Relaxed surfaces of BiMoO4 (Pnna)

Miller indices refer to the conventional cell with roughly a = 5.5 Å, b = 11.7 Å, c = 4.9 Å. A slab's termination, or an adsorbate's site, needn't be the most stable one. Unless it was free, the lattice is the bulk crystal's, which may come from another functional.

A (120) slab (12 Bi, 12 Mo and 48 O atoms, net moment 12 μB), relaxed in r2SCAN+rVV10 with the first 30 atoms held:
72
Lattice="4.8745 0 0 0 16.2028 0 0 0 28.4886" pbc="T T F"
Mo 1.219 6.958 11.727
O 1.998 12.638 11.793
O 4.863 14.565 12.047
O 0.011 8.39 12.398
O 2.876 10.317 12.652
Mo 3.656 15.996 12.717
O 0.439 5.782 13.11
Bi 3.758 4.332 13.233
O 2.426 7.548 13.193
Bi 3.553 12.434 13.233
O 2.426 1.116 13.273
O 0.439 2.883 13.357
Mo 3.656 8.871 13.749
O 2.876 14.551 13.815
O 0.011 0.275 14.069
O 4.863 10.303 14.42
Mo 1.219 1.706 14.739
O 1.998 12.23 14.674
O 4.436 7.695 15.132
O 2.448 9.461 15.216
O 2.448 3.029 15.295
Bi 1.116 6.245 15.255
Bi 1.321 14.347 15.255
O 4.436 4.796 15.379
O 1.998 0.261 15.837
Mo 1.219 10.784 15.772
O 4.863 2.188 16.091
O 0.011 12.215 16.442
O 2.876 14.143 16.696
Mo 3.656 3.619 16.761
O 4.091 12.035 7.397
O 4.745 4.214 8.38
O 2.813 6.198 8.587
Mo 3.482 12.27 8.956
O 2.478 13.753 9.052
Bi 3.648 7.976 9.218
O 0.289 15.19 9.311
Bi 3.489 0.128 9.377
O 2.373 3.464 9.404
Mo 3.592 4.72 9.502
O 2.573 10.792 9.46
O 4.861 12.42 10.123
O 4.703 6.565 10.326
O 2.002 8.382 10.499
Mo 1.139 14.07 10.688
O 4.341 1.072 11.145
O 4.499 3.966 11.087
O 2.449 15.56 11.069
O 2.325 5.644 11.216
Bi 1.116 2.425 11.322
Bi 1.303 10.412 11.286
Bi 3.571 0.165 17.202
Bi 3.759 8.153 17.166
O 2.55 4.934 17.272
O 0.534 9.506 17.344
O 0.375 6.612 17.402
O 2.426 11.22 17.42
Mo 3.735 12.71 17.801
O 2.872 2.196 17.989
O 0.171 4.012 18.163
O 0.014 14.36 18.366
Mo 1.283 5.858 18.986
O 2.301 15.988 19.028
O 2.501 7.113 19.084
Bi 1.385 10.45 19.112
O 4.585 11.59 19.177
Bi 1.227 2.602 19.271
O 2.397 13.028 19.437
Mo 1.393 14.51 19.532
O 2.061 4.379 19.901
O 0.13 6.363 20.108
O 0.784 14.745 21.092

A (011) slab (12 Bi, 12 Mo and 48 O atoms, net moment 11.4 μB), relaxed in r2SCAN+rVV10 with the first 28 atoms held:
72
Lattice="5.5672 0 0 0 12.7403 0 0 0 28.1115" pbc="T T F"
O 0.789 0.323 11.794
O 3.573 0.315 11.814
O 1.994 6.685 11.814
O 4.778 6.693 11.794
Bi 1.392 4 12.12
Bi 4.175 10.37 12.12
O 5.082 2.689 12.31
O 0.485 9.059 12.31
O 2.298 2.353 13.121
O 3.269 8.723 13.121
Mo 2.102 0.388 13.151
O 3.269 4.792 13.181
Mo 3.465 6.758 13.151
O 2.298 11.162 13.181
O 0.485 4.456 13.992
O 5.082 10.826 13.992
Bi 4.175 3.146 14.182
Bi 1.392 9.516 14.182
O 0.789 0.452 14.509
O 3.573 0.46 14.488
O 1.994 6.831 14.488
O 4.778 6.822 14.509
Mo 0.681 5.825 15.403
Mo 4.886 12.195 15.403
O 1.994 4.82 16.318
O 4.778 4.828 16.297
O 0.789 11.198 16.297
O 3.573 11.19 16.318
O 1.937 2.665 7.221
O 3.63 9.038 7.221
Bi 1.283 5.433 7.642
Bi 4.284 11.802 7.642
O 5.042 4.451 7.831
O 0.525 10.82 7.831
O 2.175 0.395 8.782
O 3.393 6.766 8.78
Mo 2.101 2.183 8.865
Mo 3.466 8.554 8.865
O 2.248 4.348 9.127
O 3.319 10.718 9.129
O 5.064 0.09 9.369
O 0.503 6.46 9.369
Bi 4.265 4.825 9.705
Bi 1.302 11.194 9.706
O 3.664 2.435 9.846
O 1.903 8.805 9.845
O 0.69 2.467 9.966
O 4.877 8.837 9.966
Mo 4.902 1.197 10.911
Mo 0.665 7.567 10.911
Bi 1.388 2.072 16.496
Bi 4.179 8.442 16.496
O 5.093 0.864 16.866
O 0.474 7.235 16.866
O 2.314 0.533 17.58
Mo 3.441 4.883 17.576
O 3.253 6.903 17.58
Mo 2.126 11.253 17.576
O 3.206 2.933 17.738
O 2.361 9.303 17.738
O 0.527 2.649 18.532
O 5.041 9.019 18.532
Bi 4.062 1.235 18.653
Bi 1.506 7.605 18.653
O 4.763 5.146 19.181
O 2.06 5.152 19.197
O 0.804 11.516 19.181
O 3.507 11.522 19.197
Mo 0.61 4.14 19.574
Mo 4.958 10.51 19.574
O 0.566 3.708 21.209
O 5.001 10.078 21.209

A (001) slab (12 Bi, 12 Mo and 48 O atoms, net moment 11.6 μB), relaxed in r2SCAN+rVV10 with the first 32 atoms held:
72
Lattice="5.5672 0 0 0 11.7709 0 0 0 29.2259" pbc="T T F"
O 5.082 4.747 11.737
O 3.269 7.023 11.737
O 0.789 2.364 12.165
O 3.573 2.364 12.187
O 1.994 9.407 12.165
O 4.778 9.407 12.187
O 2.298 4.747 12.615
O 0.485 7.023 12.615
Bi 4.175 5.885 13.292
Mo 2.102 2.943 13.394
Mo 0.681 8.828 13.394
Bi 4.175 0 13.497
O 2.298 1.138 14.174
O 0.485 10.633 14.174
O 0.789 3.522 14.624
O 3.573 3.522 14.602
O 1.994 8.249 14.624
O 4.778 8.249 14.602
O 5.082 1.138 15.052
O 3.269 10.633 15.052
Bi 1.392 0 15.729
Mo 4.886 2.943 15.832
Mo 3.465 8.828 15.832
Bi 1.392 5.885 15.934
O 5.082 4.747 16.611
O 3.269 7.023 16.611
O 0.789 2.364 17.039
O 1.994 9.407 17.039
O 3.573 2.364 17.061
O 4.778 9.407 17.061
O 2.298 4.747 17.489
O 0.485 7.023 17.489
O 0.717 2.123 7.083
O 0.555 8.508 7.175
O 3.621 2.431 7.607
O 2.162 4.587 7.641
Bi 4.272 4.441 8.02
Mo 1.762 2.832 8.217
Bi 4.036 0.325 8.529
Mo 0.613 8.833 8.836
O 0.536 10.627 9.158
O 2.245 1.234 9.372
O 0.519 3.521 9.538
O 2.078 8.107 9.574
O 4.781 8.063 9.626
O 3.455 3.84 9.857
O 3.206 10.648 10.106
O 5.046 1.126 10.16
Bi 1.371 0.052 10.867
Mo 4.854 2.971 11.01
Bi 1.453 5.852 11.047
Mo 3.446 8.896 11.013
Mo 2.121 2.875 18.212
Bi 4.114 5.919 18.178
Mo 0.713 8.8 18.216
Bi 4.196 11.719 18.359
O 2.362 1.123 19.12
O 0.522 10.645 19.066
O 2.112 7.931 19.369
O 0.786 3.708 19.6
O 3.489 3.664 19.652
O 5.048 8.25 19.688
O 3.323 10.537 19.854
O 5.032 1.144 20.068
Mo 4.955 2.938 20.39
Bi 1.531 11.446 20.697
Mo 3.805 8.939 21.009
Bi 1.295 7.33 21.206
O 3.405 7.184 21.585
O 1.946 9.34 21.619
O 5.012 3.263 22.051
O 4.85 9.648 22.143

A (211) slab (20 Bi, 20 Mo and 80 O atoms, net moment 19.9 μB), relaxed in r2SCAN+rVV10 with the first 48 atoms held:
120
Lattice="11.2267 0 0 4.233 12.0165 0 0 0 26.4825" pbc="T T F"
O 2.426 1.611 11.064
O 8.02 1.609 11.075
O 5.662 2.834 11.202
Bi 3.862 3.952 11.416
Bi 11.592 9.96 11.416
Mo 9.739 0.935 11.478
Mo 9.034 6.948 11.453
O 10.513 2.746 11.629
O 13.392 11.072 11.66
O 0.29 0.231 12.026
O 5.923 0.234 12.015
O 8.26 8.673 12.028
O 5.12 7.407 12.1
O 10.753 7.409 12.089
O 7.016 10.984 12.087
O 11.757 4.894 12.486
O 13.111 8.585 12.454
Mo 12.531 6.705 12.637
Mo 2.009 0.692 12.662
Bi 7.181 3.688 12.699
Bi 3.684 9.697 12.699
O 5.381 4.806 12.912
O 3.023 6.031 13.04
O 8.617 6.029 13.051
O 3.787 1.123 13.443
O 9.419 1.125 13.432
O 1.429 2.348 13.57
Mo 5.506 0.449 13.846
Bi 10.856 3.466 13.783
Mo 4.801 6.462 13.821
Bi 7.359 9.474 13.783
O 6.28 2.26 13.997
O 9.159 10.585 14.028
O 4.027 8.186 14.396
O 5.923 11.764 14.383
O 11.517 11.762 14.394
O 6.52 6.923 14.457
O 12.114 6.92 14.468
O 14.01 10.498 14.454
O 8.878 8.099 14.822
O 7.524 4.408 14.854
Mo 9.003 0.206 15.03
Mo 8.298 6.219 15.005
Bi 2.948 3.202 15.067
Bi 10.678 9.21 15.067
O 12.375 4.32 15.28
O 4.384 5.543 15.419
O 10.017 5.545 15.408
O 9.76 1.793 6.528
O 8.915 6.765 7.305
O 10.457 9.238 7.295
O 4.207 11.659 7.352
O 13.479 8.643 7.64
Mo 10.695 1.441 7.88
Bi 12.152 10.406 7.952
O 1.289 1.979 8.123
Bi 4.617 4.879 8.138
O 2.859 6.006 8.072
Mo 10.085 7.664 8.143
O 11.532 6.668 8.28
O 5.642 6.823 8.471
O 6.887 2.201 8.805
O 10.071 3.148 8.861
Mo 13.473 7.421 9.037
Bi 8.179 4.075 9.067
Bi 4.488 10.643 9.144
Mo 2.779 1.496 9.238
O 3.393 3.363 9.264
O 6.356 11.596 9.292
O 4.495 0.849 9.358
O 10.169 0.487 9.531
O 12.21 9.026 9.623
O 11.115 11.392 9.667
O 9.396 8.133 9.756
O 3.714 8.003 9.851
O 6.235 9.051 9.982
Mo 6.301 1.206 10.213
O 4.814 5.341 10.192
Bi 11.455 4.226 10.322
Mo 5.677 7.259 10.253
Bi 7.943 10.267 10.335
O 9.694 5.397 10.363
O 7.331 6.519 10.623
O 12.858 6.525 10.592
O 5.179 0.629 15.89
O 10.706 0.635 15.86
O 8.343 1.757 16.12
Bi 14.327 8.904 16.148
Bi 6.581 2.928 16.161
Mo 5.366 11.912 16.229
O 1.996 1.813 16.291
Mo 11.735 5.948 16.269
O 4.808 10.12 16.501
O 7.329 11.167 16.631
O 12.874 11.037 16.726
O 11.155 7.779 16.816
O 10.06 10.144 16.86
O 7.868 6.667 16.952
O 2.315 6.305 17.124
O 3.418 3.791 17.219
Mo 4.031 5.658 17.245
O 4.687 7.574 17.191
Bi 6.555 8.528 17.338
Bi 9.857 3.079 17.415
Mo 8.797 11.749 17.445
O 7.966 4.006 17.621
O 11.15 4.953 17.678
O 1.168 0.331 18.011
O 6.504 0.486 18.203
Bi 2.193 2.275 18.345
Mo 12.185 11.507 18.34
O 3.951 1.148 18.41
O 5.521 5.175 18.36
Bi 10.118 8.765 18.53
Mo 7.342 5.713 18.602
O 8.791 10.528 18.842
O 6.836 7.511 19.131
O 9.122 0.389 19.178
O 11.813 9.933 19.187
O 8.277 5.361 19.954

A (121) slab (16 Bi, 16 Mo and 64 O atoms, net moment 15.9 μB), relaxed in r2SCAN+rVV10 with the first 42 atoms held:
96
Lattice="7.3997 0 0 -0.9775 13.8692 0 0 0 27.836" pbc="T T F"
O 5.14 9.981 11.416
O 4.301 12.708 11.546
O 1.997 4.371 11.607
Mo 0.199 4.831 11.964
Mo 3.898 4.831 11.964
O 5.696 5.354 12.22
Bi 6.595 1.157 12.296
O 0.565 6.741 12.311
Bi 6.106 8.091 12.296
Bi 2.76 1.075 12.427
Bi 2.271 8.01 12.427
O 0.413 9.36 12.412
O 2.681 10.747 12.504
Mo 0.779 11.27 12.759
Mo 4.479 11.27 12.759
O 6.381 11.73 13.116
O 4.076 3.393 13.178
O 3.237 6.12 13.307
O 1.44 13.044 13.325
O 1.053 1.738 13.515
O 0.376 4.375 13.79
O 4.79 9.786 14.046
O 4.113 12.423 14.321
O 3.726 1.118 14.511
O 1.929 8.041 14.529
O 6.185 2.432 14.72
O 1.09 10.769 14.658
Mo 0.687 2.891 15.077
Mo 4.387 2.891 15.077
O 2.485 3.414 15.332
O 4.753 4.801 15.424
Bi 2.895 6.152 15.409
Bi 2.406 13.086 15.409
Bi 6.46 6.07 15.54
O 4.601 7.421 15.525
Bi 5.971 13.005 15.54
O -0.53 8.808 15.616
Mo 1.268 9.331 15.872
Mo 4.968 9.331 15.872
O 3.17 9.79 16.229
O 0.865 1.453 16.29
O 0.026 4.181 16.42
O 0.146 7.329 7.535
O 4.909 0.171 7.953
O 0.767 12.122 8.236
O 2.645 5.508 8.336
O 3.905 8.373 8.463
O 0.79 1.095 8.597
O 5.422 5.984 8.558
Mo 3.887 6.707 8.989
Mo 0.113 6.903 9.17
Bi 1.584 10.493 9.192
O 3.527 11.368 9.246
Bi 5.926 2.937 9.345
Bi 2.089 3.695 9.408
Bi 5.482 10.439 9.373
O 5.802 12.592 9.416
Mo 3.868 13.358 9.497
Mo 0.186 13.52 9.465
O 0.237 5.078 9.757
O 1.616 7.577 9.784
O 2.047 13.779 10.026
O 6.353 7.989 10.095
O 4.138 3.772 10.184
O 5.402 1.205 10.372
O 3.833 6.58 10.784
O 0.611 11.496 10.783
O 7.011 3.014 11.188
O 0.847 0.343 11.277
O 5.555 11.148 16.648
O 4.319 13.818 16.559
O 4.555 2.666 17.053
O 1.333 7.582 17.052
O -0.236 12.957 17.464
O 6.213 6.173 17.741
O 1.028 10.389 17.652
O 3.119 0.383 17.81
O 3.55 6.584 18.052
O 4.929 9.083 18.079
Mo 1.298 0.803 18.339
Mo 4.98 0.641 18.37
O 6.763 1.569 18.42
Bi 3.077 10.466 18.428
Bi 7.084 3.722 18.463
Bi -0.76 11.225 18.491
O 1.639 2.793 18.59
Bi 3.582 3.669 18.644
Mo 5.053 7.259 18.666
Mo 1.279 7.454 18.847
O 4.377 13.066 19.239
O -0.256 8.178 19.278
O 1.261 5.788 19.373
O 2.521 8.653 19.499
O 4.399 2.039 19.6
O 1.234 0.121 19.883
O 5.02 6.833 20.301

A (111) slab (12 Bi, 12 Mo and 48 O atoms, net moment 12 μB), relaxed in r2SCAN+rVV10 with the first 30 atoms held:
72
Lattice="7.3997 0 0 3.2111 12.329 0 0 0 26.2026" pbc="T T F"
O 6.448 9.609 11.002
O 1.09 2.119 11.136
Bi 2.406 4.551 11.277
Bi 5.971 4.505 11.424
O 7.287 6.937 11.565
O 5.14 11.776 11.699
O 3.587 8.043 11.91
O 4.265 5.421 12.31
O 6.869 0.463 12.558
Mo 1.268 1.034 12.673
Mo 4.968 1.034 12.673
O 5.629 2.893 12.773
O 7.812 11.427 12.819
O 3.17 1.569 12.903
Bi 6.106 10.17 13.028
Bi 9.671 10.124 13.175
O 1.997 6.397 13.3
O 6.937 5.072 13.43
O 7.964 8.867 13.383
Mo 3.898 6.931 13.53
Mo 7.598 6.931 13.53
O 5.696 7.502 13.644
O 0.901 2.544 13.893
O 4.79 12.252 14.293
O 3.237 8.518 14.503
O 5.278 1.028 14.637
Bi 6.595 3.46 14.778
Bi 2.76 3.414 14.926
O 4.076 5.846 15.067
O 9.328 10.685 15.201
O 0.792 2.515 7.387
O 4.056 3.384 7.654
O 5.037 0.739 8.115
Bi 1.731 5.633 8.086
O 7.521 6.853 8.569
Mo 4.352 2.291 8.917
Mo 0.651 2.241 9.047
O 2.654 1.585 9.164
O 0.305 0.294 9.263
O 6.232 2.734 9.438
O 1.149 4.199 9.449
Bi 9.031 11.683 9.532
O 5.206 7.756 9.605
O 3.696 10.048 9.715
Bi 5.355 11.393 9.67
O 2.814 6.217 9.817
O 8.896 8.636 9.996
Mo 7.122 7.943 10.085
Mo 3.452 8.191 10.11
O 4.064 3.55 10.441
O 4.855 0.808 10.756
O 7.71 7.157 15.446
O 8.502 4.415 15.761
Mo 5.443 0.022 16.117
Mo 4.925 12.103 16.093
O 6.881 11.658 16.207
O 2.352 1.748 16.386
Bi 3.022 8.902 16.532
O 4.681 10.246 16.487
O 7.359 0.21 16.598
Bi 6.746 8.611 16.67
O 4.017 3.766 16.754
O 6.333 5.231 16.765
O 4.861 7.671 16.939
O 2.512 6.38 17.039
Mo 4.515 5.724 17.156
Mo 8.214 5.674 17.286
O 5.045 1.112 17.634
Bi 3.436 2.332 18.117
O 7.529 7.226 18.087
O 8.51 4.581 18.549
O 4.374 5.451 18.816

A (130) slab (16 Bi, 16 Mo and 64 O atoms, net moment 14.6 μB), relaxed in r2SCAN+rVV10 with the first 32 atoms held:
96
Lattice="4.8745 0 0 0 20.4329 0 0 0 27.1564" pbc="T T F"
O 1.998 14.704 11.324
O 0.439 0.901 11.581
Mo 3.656 18.179 11.565
O 2.426 19.586 11.849
O 2.448 7.718 12.101
O 4.436 5.97 12.368
Mo 1.219 9.125 12.384
O 2.876 12.6 12.625
Bi 1.116 4.573 12.776
O 0.011 10.66 12.758
Bi 3.553 14.79 12.776
O 0.011 18.919 12.795
O 2.876 16.98 12.928
Mo 1.219 0.022 13.169
O 4.436 3.177 13.184
O 2.448 1.429 13.452
O 2.426 9.993 13.704
O 0.439 8.245 13.972
Mo 3.656 11.4 13.988
O 1.998 14.875 14.229
O 4.863 0.762 14.399
Bi 3.758 6.848 14.38
O 4.863 12.935 14.361
Bi 1.321 17.065 14.38
O 1.998 19.255 14.531
Mo 3.656 2.297 14.772
O 0.439 5.452 14.788
O 2.426 3.704 15.056
O 2.448 12.268 15.308
O 4.436 10.52 15.576
Mo 1.219 13.675 15.591
O 2.876 17.15 15.832
O 3.258 2.089 6.245
O 4.134 13.267 7.311
Mo 3.804 2.471 7.802
O 0.03 3.847 7.789
O 2.168 5.372 7.826
Bi 1.057 7.524 7.928
Bi 4.278 18.227 7.915
O 1.314 19.046 7.876
O 0.967 9.622 8.34
O 2.361 15.177 8.463
O 4.581 1.06 8.617
O 0.08 16.38 8.564
Mo 3.465 13.831 8.759
O 2.427 2.85 8.947
O 2.83 7.843 9.126
Bi 2.871 10.072 9.089
Mo 1.389 4.618 9.207
O 0.207 6.252 9.438
O 2.465 12.456 9.457
Bi 1.348 20.313 9.606
O 4.454 19.088 9.911
O 4.771 14.167 9.965
Mo 1.188 15.981 10.024
O 2.389 17.332 10.21
O 0.375 3.666 10.646
O 2.543 5.305 10.561
Mo 3.68 6.918 10.791
O 2.039 10.34 11.003
O 4.835 8.355 11.185
O 4.854 16.663 11.267
Bi 3.752 2.268 11.358
Bi 1.208 12.411 11.374
Bi 1.122 9.153 15.798
Bi 3.667 19.443 15.782
O 0.021 15.192 15.889
O 0.04 3.067 15.971
O 2.835 1.081 16.154
Mo 1.195 4.503 16.365
O 4.499 7.756 16.51
O 2.332 6.116 16.595
O 2.485 14.523 16.946
Mo 3.686 15.873 17.133
O 0.421 12.767 17.245
O 0.104 17.687 17.191
Bi 3.527 11.542 17.55
O 4.668 5.169 17.718
O 2.409 19.398 17.699
Mo 3.486 6.804 17.949
O 2.045 3.578 18.031
Bi 2.004 1.35 18.068
O 2.447 8.571 18.21
Mo 1.41 18.023 18.397
O 0.293 10.362 18.54
O 4.794 15.474 18.593
O 2.513 16.678 18.693
O 3.908 1.8 18.816
Bi 3.818 3.897 19.229
Bi 0.597 13.627 19.241
O 2.707 6.049 19.33
O 3.561 12.809 19.281
O 4.844 7.575 19.367
Mo 1.071 8.951 19.354
O 0.741 18.587 19.845
O 1.616 9.332 20.911

A (010) slab (4 Bi, 4 Mo and 16 O atoms, net moment 4 μB), relaxed in r2SCAN+rVV10 with the first 6 atoms held:
24
Lattice="4.8745 0 0 0 5.5672 0 0 0 26.3509" pbc="T T F"
O 1.998 0.485 12.037
O 2.876 3.269 12.037
Bi 3.553 1.392 13.175
Bi 1.321 4.175 13.175
O 1.998 2.298 14.313
O 2.876 5.082 14.313
Bi 1.283 4.382 7.822
O 0.52 0.649 8.484
O 4.432 3.557 8.52
O 2.567 2.074 9.653
O 2.237 4.74 9.658
Mo 1.33 0.963 10.189
Mo 3.809 3.682 10.352
O 0.14 2.259 10.906
O 4.696 5.107 10.94
O 0.179 0.461 15.41
O 4.734 3.308 15.445
Mo 1.066 1.885 15.999
Mo 3.545 4.604 16.162
O 2.638 0.827 16.693
O 2.307 3.493 16.698
O 0.443 2.01 17.831
O 4.355 4.918 17.867
Bi 3.591 1.185 18.529

A (011) slab (12 Bi, 12 Mo and 48 O atoms, net moment 11.5 μB), relaxed in r2SCAN+rVV10 with the first 34 atoms held:
72
Lattice="5.5672 0 0 0 12.7403 0 0 0 29.9203" pbc="T T F"
O 0.789 0.452 11.814
O 3.573 0.46 11.794
O 1.994 6.831 11.794
O 4.778 6.822 11.814
Mo 0.681 5.825 12.708
Mo 4.886 12.195 12.708
O 1.994 4.82 13.623
O 4.778 4.828 13.602
O 0.789 11.198 13.602
O 3.573 11.19 13.623
Bi 1.392 2.135 13.929
Bi 4.175 8.505 13.929
O 5.082 0.824 14.119
O 0.485 7.194 14.119
O 2.298 0.488 14.93
O 3.269 6.858 14.93
O 3.269 2.927 14.99
Mo 3.465 4.893 14.96
O 2.298 9.297 14.99
Mo 2.102 11.263 14.96
O 0.485 2.591 15.801
O 5.082 8.961 15.801
Bi 4.175 1.281 15.991
Bi 1.392 7.651 15.991
O 1.994 4.966 16.297
O 4.778 4.957 16.318
O 0.789 11.327 16.318
O 3.573 11.336 16.297
Mo 0.681 3.96 17.212
Mo 4.886 10.33 17.212
O 1.994 2.955 18.127
O 4.778 2.963 18.106
O 0.789 9.333 18.106
O 3.573 9.325 18.127
O 5.051 1.534 6.876
Mo 4.935 1.155 8.522
O 3.431 0.258 8.858
O 3.364 6.541 8.865
O 0.72 0.103 8.992
Bi 4.316 10.195 9.398
O 5.07 2.685 9.53
Bi 1.599 4.055 9.509
O 0.408 8.94 9.666
O 2.364 2.307 10.362
Mo 2.115 0.311 10.541
O 3.252 8.758 10.535
O 2.317 11.162 10.493
Mo 3.421 6.828 10.555
O 3.237 4.748 10.714
O 0.481 4.425 11.242
O 5.07 10.923 11.238
Bi 1.331 9.502 11.431
Bi 4.237 3.16 11.602
Bi 1.33 0.255 18.318
Bi 4.236 6.653 18.49
O 0.498 5.232 18.683
O 5.087 11.73 18.678
O 2.331 11.408 19.207
Mo 3.452 3.104 19.379
O 3.25 4.993 19.427
O 2.316 7.397 19.385
Mo 2.146 9.327 19.366
O 3.203 1.108 19.558
O 5.16 7.215 20.254
O 0.498 0.73 20.39
Bi 3.968 12.1 20.411
Bi 1.251 5.96 20.522
O 4.847 3.312 20.928
O 2.137 3.157 21.062
O 2.204 9.614 21.056
Mo 0.632 2.26 21.398
O 0.516 1.881 23.044

A (100) slab (8 Bi, 8 Mo and 32 O atoms, net moment 8 μB), relaxed in r2SCAN+rVV10 with the first 20 atoms held:
48
Lattice="4.8745 0 0 0 11.7709 0 0 0 24.7439" pbc="T T F"
Mo 1.219 2.943 10.27
O 2.448 8.249 10.378
O 4.863 9.407 10.378
Bi 3.553 0 10.98
Bi 3.758 5.885 10.98
O 4.863 2.364 11.583
O 2.448 3.522 11.583
Mo 1.219 8.828 11.691
O 0.439 7.023 11.887
O 1.998 10.633 11.887
O 2.876 1.138 12.857
O 4.436 4.747 12.857
Mo 3.656 2.943 13.053
O 2.426 8.249 13.161
O 0.011 9.407 13.161
Bi 1.321 0 13.764
Bi 1.116 5.885 13.764
O 0.011 2.364 14.366
O 2.426 3.522 14.366
Mo 3.656 8.828 14.474
O 2.772 1.545 6.99
O 4.54 4.34 6.99
O 2.445 8.211 7.636
O 4.867 9.445 7.636
Mo 3.656 2.943 7.778
Bi 1.468 0.085 8.089
Bi 0.969 5.801 8.089
O 0.088 2.06 8.721
O 2.349 3.826 8.721
Mo 3.656 8.828 8.7
O 4.381 7.001 9.033
O 2.931 10.656 9.033
O 2.09 1.14 9.904
O 0.348 4.745 9.904
O 4.527 7.026 14.84
O 2.785 10.631 14.84
O 1.944 1.115 15.711
O 0.494 4.77 15.711
Mo 1.219 2.943 16.044
O 2.525 7.945 16.023
O 4.787 9.711 16.023
Bi 3.906 5.97 16.655
Bi 3.406 11.686 16.655
Mo 1.219 8.828 16.966
O 0.008 2.325 17.108
O 2.43 3.56 17.108
O 0.334 7.431 17.754
O 2.103 10.226 17.754

A (112) slab (20 Bi, 20 Mo and 80 O atoms, net moment 20 μB), relaxed in r2SCAN+rVV10 with the first 60 atoms held:
120
Lattice="12.1548 0 0 -5.0999 11.9808 0 0 0 28.4521" pbc="T T F"
Bi 3.76 0.954 11.576
Bi 7.287 6.944 11.576
O -3.873 10.548 11.677
O 0.651 11.792 11.658
Mo 1.82 3.982 11.753
O 2.214 9.414 11.913
O 3.651 4.647 12.152
Mo 4.045 10.079 12.312
O 5.214 2.269 12.407
O 9.737 3.513 12.388
Bi 7.205 1.127 12.489
Bi -1.422 7.117 12.489
O 2.312 2.328 12.713
Mo 5.347 4.19 12.849
O 8.741 6.024 12.831
O 5.741 10.759 12.794
O -0.345 9.618 12.99
O 5.839 6.082 13.138
O 7.08 8.395 13.121
O 1.11 4.859 13.269
O 4.178 8.454 13.428
Mo 7.573 10.287 13.409
O 3.553 0.169 13.545
O 7.178 3.718 13.465
Bi 10.815 1.37 13.77
Bi 2.187 7.36 13.77
O 0.651 0.227 13.852
Mo 8.874 4.398 13.946
O 3.182 10.964 13.871
O -2.886 9.83 14.107
O -1.449 5.063 14.346
Mo -1.055 10.495 14.506
O 0.114 2.686 14.6
O 4.637 3.93 14.581
Bi 2.105 1.543 14.682
Bi 5.632 7.533 14.682
O 9.367 2.744 14.907
Mo 0.247 4.606 15.043
O 3.641 6.44 15.024
O 0.641 11.176 14.988
O 6.71 10.034 15.183
O 0.739 6.498 15.331
O 1.98 8.811 15.315
O 8.165 5.275 15.462
O -0.922 8.87 15.621
Mo 2.473 10.703 15.603
O 10.608 0.585 15.739
O 2.078 4.134 15.658
O 7.706 0.643 16.045
Bi 5.715 1.786 15.964
Bi -2.913 7.776 15.964
Mo 3.774 4.814 16.14
O -1.918 11.38 16.064
O 4.169 10.246 16.3
O 5.606 5.479 16.539
Mo 6 10.911 16.7
O 7.169 3.102 16.794
O -0.463 4.346 16.775
Bi 9.16 1.959 16.876
Bi 0.532 7.949 16.876
O 5.051 9.652 7.714
O 6.663 3.658 8.23
O -1.937 8.595 8.588
O 5.241 7.219 8.94
Mo 5.66 8.922 9.128
O -3.383 11.046 9.061
O 9.764 3.882 9.307
Bi 9.26 0.38 9.447
Bi 0.125 6.493 9.501
O 7.465 8.799 9.489
O 1.136 9.944 9.451
O 4.562 2.48 9.654
O 5.887 11.107 9.691
Mo 6.167 3.172 9.765
Mo -2.742 9.466 9.8
O 1.864 5.547 10.302
Bi 0.481 0.158 10.417
O 7.403 1.959 10.441
O 10.519 1.599 10.564
O -1.332 10.277 10.636
O 0.367 3.25 10.697
Mo 10.627 3.546 10.725
O 4.643 9.01 10.729
O 6.118 4.596 10.918
Bi 3.724 6.626 10.885
O -1.052 5.563 10.982
O 0.153 7.892 11.007
Mo 0.608 9.902 11.064
O -2.842 8.026 11.174
O 3.48 11.692 11.285
O 4.339 3.202 17.167
O -1.493 6.867 17.278
Mo 7.212 4.991 17.388
O 7.666 7.001 17.445
O -3.283 9.33 17.47
O 1.702 10.297 17.534
Bi 4.096 8.267 17.567
O 3.176 5.883 17.723
Mo -2.807 11.347 17.727
O 9.152 4.616 17.816
O -4.702 11.643 17.755
O 2.401 1.313 17.889
O 5.517 0.953 18.011
Bi 0.284 2.754 18.035
O 5.955 9.346 18.15
Mo -1.593 5.427 18.652
Mo 1.652 11.721 18.687
O 8.357 0.433 18.798
O 1.932 3.786 18.761
Bi 3.659 2.532 19.005
O 6.684 4.949 19.001
O 0.355 6.094 18.963
Bi 7.695 8.4 18.952
O -1.944 11.011 19.145
Mo 2.16 5.972 19.324
O -0.952 3.848 19.392
O 2.578 7.674 19.512
O -2.398 6.298 19.864
O 1.156 11.235 20.222
O 2.768 5.241 20.738
